Relaxed structures: P21/c NdS2(100) on P63/mmc WSe2(0001)

3 cells of NdS2(100) on 10 of WSe2(0001), with [011] along [5-4-10]; the film is strained by +0.4% and −3.5% in the plane and +1.3% along its normal. The learned potential PET-MAD placed the film on the substrate, for up to three pairs of terminations. DFT then relaxed up to 6 Å on each side of the interface, with the rest of the substrate held and the rest of the film rigid, and the same atoms of each slab alone.

The interface (36 Nd, 72 S, 80 Se and 40 W atoms), relaxed in r2SCAN+rVV10:
228
Lattice="-1.6497 8.5719 0 -9.8979 -5.7146 0 0 0 64" pbc="T T F"
Se -9.892 -1.912 7.431
Se -6.592 -1.912 7.431
Se -8.242 0.946 7.431
Se -4.942 0.946 7.431
Se -1.643 0.946 7.431
Se -9.892 3.803 7.431
Se -6.592 3.803 7.431
Se -3.293 3.803 7.431
Se -4.942 6.66 7.431
Se -1.643 6.66 7.431
W -9.894 -3.816 9.095
W -8.245 -0.959 9.095
W -4.945 -0.959 9.095
W -9.894 1.898 9.095
W -6.595 1.898 9.095
W -3.296 1.898 9.095
W -8.245 4.755 9.095
W -4.945 4.755 9.095
W -1.646 4.755 9.095
W -3.296 7.613 9.095
Se -9.894 -1.912 10.755
Se -6.595 -1.912 10.755
Se -8.245 0.945 10.755
Se -4.945 0.945 10.755
Se -1.646 0.945 10.755
Se -9.894 3.803 10.755
Se -6.595 3.803 10.755
Se -3.295 3.803 10.755
Se -4.945 6.66 10.755
Se -1.646 6.66 10.755
Se -9.898 -3.81 14.071
Se -6.599 -3.81 14.071
Se -8.248 -0.952 14.071
Se -4.949 -0.952 14.071
Se -1.65 -0.952 14.071
Se -9.898 1.905 14.071
Se -6.599 1.905 14.071
Se -3.299 1.905 14.071
Se -4.949 4.762 14.071
Se -1.65 4.762 14.071
W -8.248 -4.762 15.737
W -9.898 -1.905 15.737
W -6.599 -1.905 15.737
W -3.299 -1.905 15.737
W -8.248 0.952 15.737
W -4.949 0.952 15.737
W -1.65 0.952 15.737
W -6.599 3.81 15.737
W -3.299 3.81 15.737
W -1.65 6.667 15.737
Se -9.898 -3.81 17.404
Se -6.599 -3.81 17.404
Se -8.248 -0.952 17.404
Se -4.949 -0.952 17.404
Se -1.65 -0.952 17.404
Se -9.898 1.905 17.404
Se -6.599 1.905 17.404
Se -3.299 1.905 17.404
Se -4.949 4.762 17.404
Se -1.65 4.762 17.404
Se -8.248 -4.762 20.613
Se -9.898 -1.905 20.613
Se -6.599 -1.905 20.613
Se -3.299 -1.905 20.613
Se -8.248 0.952 20.613
Se -4.949 0.952 20.613
Se -1.65 0.952 20.613
Se -6.599 3.81 20.613
Se -3.299 3.81 20.613
Se -1.65 6.667 20.613
W -9.898 -3.81 22.279
W -6.599 -3.81 22.279
W -8.248 -0.952 22.279
W -4.949 -0.952 22.279
W -1.65 -0.952 22.279
W -9.898 1.905 22.279
W -6.599 1.905 22.279
W -3.299 1.905 22.279
W -4.949 4.762 22.279
W -1.65 4.762 22.279
Se -8.248 -4.762 23.945
Se -9.898 -1.905 23.945
Se -6.599 -1.905 23.945
Se -3.299 -1.905 23.945
Se -8.248 0.952 23.945
Se -4.949 0.952 23.945
Se -1.65 0.952 23.945
Se -6.599 3.81 23.945
Se -3.299 3.81 23.945
Se -1.65 6.667 23.945
Se -9.914 -3.814 27.205
Se -6.613 -3.808 27.206
Se -8.269 -0.957 27.202
Se -4.964 -0.955 27.206
Se -1.664 -0.951 27.209
Se -9.919 1.906 27.204
Se -6.621 1.903 27.203
Se -3.319 1.9 27.204
Se -4.969 4.765 27.205
Se -1.673 4.761 27.203
W -8.261 -4.761 28.873
W -9.922 -1.91 28.866
W -6.616 -1.903 28.871
W -3.313 -1.903 28.876
W -8.273 0.948 28.866
W -4.973 0.949 28.868
W -1.666 0.954 28.874
W -6.615 3.808 28.871
W -3.325 3.805 28.867
W -1.667 6.665 28.873
Se -9.907 -3.809 30.537
Se -6.604 -3.802 30.538
Se -8.278 -0.959 30.532
Se -4.963 -0.951 30.539
Se -1.656 -0.946 30.542
Se -9.914 1.906 30.538
Se -6.629 1.897 30.532
Se -3.327 1.899 30.534
Se -4.967 4.764 30.537
Se -1.679 4.752 30.532
S -6.751 -0.83 33.827
S -10.597 0.128 33.826
S -1.691 2.01 33.803
S -5.528 2.966 33.798
S -9.418 3.896 33.808
S -4.568 6.784 33.828
Nd -9.052 -2.347 34.63
Nd -3.002 4.325 34.629
Nd -6.853 5.273 34.627
Nd -4.407 0.57 34.691
Nd -8.261 1.521 34.695
Nd -2.208 8.192 34.684
S -9.444 -4.335 36.896
S -6.846 -2.69 36.857
S -5.18 -1.363 36.907
S -9.027 -0.41 36.907
S -2.612 0.308 36.876
S -6.46 1.26 36.876
S -10.315 2.212 36.879
S -3.392 2.333 36.893
S -7.242 3.284 36.891
S -0.796 3.979 36.858
S -4.646 4.932 36.858
S -2.981 6.259 36.906
Nd -2.976 -1.715 39.145
Nd -6.825 -0.763 39.145
Nd -10.674 0.19 39.145
Nd -1.629 2.044 39.113
Nd -5.479 2.997 39.113
Nd -9.328 3.949 39.113
S -9.152 -2.254 39.893
S -4.275 0.618 39.913
S -8.124 1.571 39.913
S -3.104 4.413 39.893
S -6.953 5.365 39.893
S -2.075 8.238 39.913
S -1.721 2.028 42.047
S -5.57 2.98 42.047
S -9.419 3.933 42.047
S -6.747 -0.815 42.065
S -10.596 0.138 42.065
S -4.547 6.805 42.065
Nd -9.075 -2.305 42.814
Nd -4.367 0.603 42.846
Nd -8.216 1.555 42.846
Nd -3.026 4.362 42.814
Nd -6.875 5.315 42.814
Nd -2.167 8.222 42.846
S -9.43 -4.344 45.092
S -6.849 -2.672 45.062
S -5.198 -1.345 45.104
S -9.047 -0.392 45.104
S -2.62 0.324 45.072
S -6.469 1.276 45.072
S -10.319 2.229 45.072
S -3.381 2.323 45.092
S -7.23 3.276 45.092
S -0.8 3.995 45.062
S -4.649 4.947 45.062
S -2.998 6.275 45.104
Nd -1.629 2.047 47.319
Nd -5.478 2.999 47.319
Nd -9.327 3.952 47.319
Nd -2.975 -1.713 47.351
Nd -6.824 -0.76 47.351
Nd -10.674 0.192 47.351
S -9.152 -2.252 48.099
S -4.274 0.621 48.119
S -8.123 1.573 48.119
S -3.103 4.415 48.099
S -6.952 5.368 48.099
S -2.075 8.24 48.119
S -6.746 -0.812 50.271
S -10.595 0.14 50.271
S -1.72 2.03 50.253
S -5.57 2.983 50.253
S -9.419 3.935 50.253
S -4.546 6.807 50.271
Nd -9.074 -2.302 51.02
Nd -3.025 4.365 51.02
Nd -6.874 5.317 51.02
Nd -4.366 0.605 51.052
Nd -8.215 1.557 51.052
Nd -2.166 8.224 51.052
S -9.423 -4.344 53.348
S -6.851 -2.649 53.322
S -2.616 0.338 53.332
S -6.465 1.29 53.332
S -10.315 2.243 53.332
S -3.375 2.323 53.348
S -7.224 3.275 53.348
S -0.803 4.018 53.322
S -4.652 4.97 53.322
S -5.204 -1.342 53.363
S -9.053 -0.39 53.363
S -3.005 6.277 53.363
Nd -2.988 -1.693 55.647
Nd -6.837 -0.74 55.647
Nd -10.686 0.212 55.647
Nd -1.608 2.063 55.601
Nd -5.457 3.015 55.601
Nd -9.306 3.968 55.601
S -9.141 -2.246 56.48
S -4.293 0.638 56.506
S -8.142 1.59 56.506
S -3.092 4.421 56.48
S -6.941 5.373 56.48
S -2.094 8.257 56.506

The strained slab of P21/c NdS2(100) alone (36 Nd and 72 S atoms), relaxed in r2SCAN+rVV10:
108
Lattice="-1.6497 8.5719 0 -9.8979 -5.7146 0 0 0 36" pbc="T T F"
S -6.748 -0.826 6.72
S -10.597 0.126 6.72
S -1.676 2.011 6.693
S -5.525 2.964 6.693
S -9.374 3.916 6.693
S -4.548 6.793 6.72
Nd -9.036 -2.346 7.548
Nd -2.987 4.321 7.548
Nd -6.836 5.273 7.548
Nd -4.407 0.573 7.604
Nd -8.256 1.526 7.604
Nd -2.207 8.193 7.604
S -9.434 -4.334 9.809
S -6.837 -2.686 9.774
S -5.173 -1.358 9.822
S -9.023 -0.406 9.822
S -2.607 0.309 9.792
S -6.456 1.262 9.792
S -10.305 2.214 9.792
S -3.385 2.333 9.809
S -7.234 3.286 9.809
S -0.788 3.981 9.774
S -4.638 4.933 9.774
S -2.974 6.261 9.822
Nd -1.621 2.045 12.03
Nd -5.471 2.998 12.03
Nd -9.32 3.95 12.03
Nd -2.968 -1.714 12.062
Nd -6.817 -0.762 12.062
Nd -10.667 0.191 12.062
S -9.145 -2.253 12.81
S -4.267 0.62 12.83
S -8.116 1.572 12.83
S -3.096 4.414 12.81
S -6.945 5.366 12.81
S -2.068 8.239 12.83
S -6.739 -0.814 14.982
S -10.588 0.139 14.982
S -1.713 2.029 14.964
S -5.562 2.981 14.964
S -9.412 3.934 14.964
S -4.539 6.806 14.982
Nd -9.067 -2.304 15.731
Nd -3.018 4.363 15.731
Nd -6.867 5.316 15.731
Nd -4.359 0.604 15.763
Nd -8.208 1.556 15.763
Nd -2.159 8.223 15.763
S -9.422 -4.343 18.009
S -6.841 -2.671 17.979
S -5.19 -1.344 18.021
S -9.04 -0.391 18.021
S -2.612 0.325 17.989
S -6.462 1.277 17.989
S -10.311 2.23 17.989
S -3.373 2.324 18.009
S -7.222 3.277 18.009
S -0.792 3.996 17.979
S -4.641 4.949 17.979
S -2.991 6.276 18.021
Nd -1.621 2.048 20.236
Nd -5.47 3 20.236
Nd -9.319 3.953 20.236
Nd -2.967 -1.712 20.268
Nd -6.817 -0.759 20.268
Nd -10.666 0.193 20.268
S -9.144 -2.251 21.016
S -4.266 0.622 21.036
S -8.116 1.574 21.036
S -3.095 4.417 21.016
S -6.944 5.369 21.016
S -2.067 8.241 21.036
S -6.738 -0.811 23.188
S -10.587 0.141 23.188
S -1.713 2.031 23.17
S -5.562 2.984 23.17
S -9.411 3.936 23.17
S -4.539 6.808 23.188
Nd -9.066 -2.301 23.937
Nd -3.017 4.366 23.937
Nd -6.867 5.318 23.937
Nd -4.358 0.606 23.969
Nd -8.207 1.559 23.969
Nd -2.159 8.226 23.969
S -6.844 -2.648 26.239
S -2.608 0.339 26.249
S -6.458 1.291 26.249
S -10.307 2.244 26.249
S -0.795 4.019 26.239
S -4.644 4.971 26.239
S -9.416 -4.343 26.265
S -5.196 -1.341 26.28
S -9.045 -0.389 26.28
S -3.367 2.324 26.265
S -7.216 3.276 26.265
S -2.997 6.278 26.28
Nd -1.6 2.064 28.518
Nd -5.449 3.017 28.518
Nd -9.298 3.969 28.518
Nd -2.98 -1.691 28.564
Nd -6.829 -0.739 28.564
Nd -10.678 0.214 28.564
S -9.133 -2.245 29.397
S -4.285 0.639 29.423
S -8.134 1.591 29.423
S -3.084 4.422 29.397
S -6.934 5.375 29.397
S -2.086 8.258 29.423
